Relaxed structures: Pm-3m Ti3AlC(100) on Fm-3m Ac(100)

1 cell of Ti3AlC(100) on 1 of Ac(100), with [001] along [011]; the film is strained by −3.9% and −3.9% in the plane and +2.7% along its normal. The learned potential PET-MAD placed the film on the substrate, for up to three pairs of terminations. DFT then relaxed up to 6 Å on each side of the interface, with the rest of the substrate held and the rest of the film rigid, and the same atoms of each slab alone.

The interface (5 Ac, 3 Al, 3 C and 9 Ti atoms), relaxed in r2SCAN+rVV10:
20
Lattice="4.0002 0 0 0 4.0002 0 0 0 38.4" pbc="T T F"
Ac 3.998 0.007 7.26
Ac 2.001 2.006 9.866
Ac 0 0 12.55
Ac 2.002 1.998 15.236
Ac 0.006 3.995 17.887
C 0.015 3.989 20.503
Ti 0.016 1.989 20.891
Ti 2.015 3.989 20.891
Ti 0.016 3.989 22.831
Al 2.016 1.989 22.853
Ti 0.016 1.989 24.965
C 0.016 3.989 24.966
Ti 2.016 3.989 24.965
Al 2.015 1.99 27.081
Ti 0.017 3.988 27.102
Ti 0.019 1.986 29.22
C 0.013 3.987 29.214
Ti 2.013 3.986 29.221
Al 2.018 1.99 31.253
Ti 0.015 3.989 31.288

The strained slab of Pm-3m Ti3AlC(100) alone (3 Al, 3 C and 9 Ti atoms), relaxed in r2SCAN+rVV10:
15
Lattice="4.0002 0 0 0 4.0002 0 0 0 24" pbc="T T F"
C 0.024 3.986 6.622
Ti 0.023 1.986 6.957
Ti 2.024 3.987 6.957
Al 2.024 1.987 8.944
Ti 0.024 3.987 8.956
Ti 0.024 1.986 11.082
C 0.022 3.986 11.087
Ti 2.023 3.986 11.082
Al 2.023 1.988 13.195
Ti 0.025 3.986 13.216
Ti 0.027 1.984 15.334
C 0.021 3.985 15.328
Ti 2.021 3.984 15.335
Al 2.026 1.988 17.368
Ti 0.023 3.987 17.402

The interface (5 Ac, 3 Al, 3 C and 9 Ti atoms), relaxed in r2SCAN+rVV10:
20
Lattice="4.0002 0 0 0 4.0002 0 0 0 38.4" pbc="T T F"
Ac 3.998 0.007 7.145
Ac 2.001 2.006 9.751
Ac 0 0 12.436
Ac 2.005 2.01 15.146
Ac 0.008 0.039 17.852
Ti 2.018 0.245 20.582
Al 0.018 2.223 20.684
Ti 0.019 0.234 22.681
C 2.019 0.231 22.695
Ti 2.019 2.232 22.707
Ti 2.019 0.234 24.817
Al 0.019 2.234 24.825
Ti 0.017 0.234 26.949
C 2.017 0.235 26.944
Ti 2.022 2.235 26.949
Ti 2.02 0.237 29.06
Al 0.02 2.238 29.093
Ti 0.02 0.238 31.062
Ti 2.02 2.236 31.06
C 2.02 0.237 31.448

The strained slab of Pm-3m Ti3AlC(100) alone (3 Al, 3 C and 9 Ti atoms), relaxed in r2SCAN+rVV10:
15
Lattice="4.0002 0 0 0 4.0002 0 0 0 24" pbc="T T F"
Ti 2.024 0.258 6.568
Al 0.024 2.258 6.639
Ti 0.023 0.258 8.644
Ti 2.025 2.258 8.644
C 2.023 0.258 8.661
Ti 2.024 0.257 10.772
Al 0.024 2.257 10.783
Ti 0.021 0.257 12.906
C 2.021 0.258 12.9
Ti 2.026 2.258 12.906
Ti 2.024 0.26 15.017
Al 0.024 2.261 15.049
Ti 0.025 0.261 17.019
Ti 2.024 2.259 17.016
C 2.025 0.26 17.405
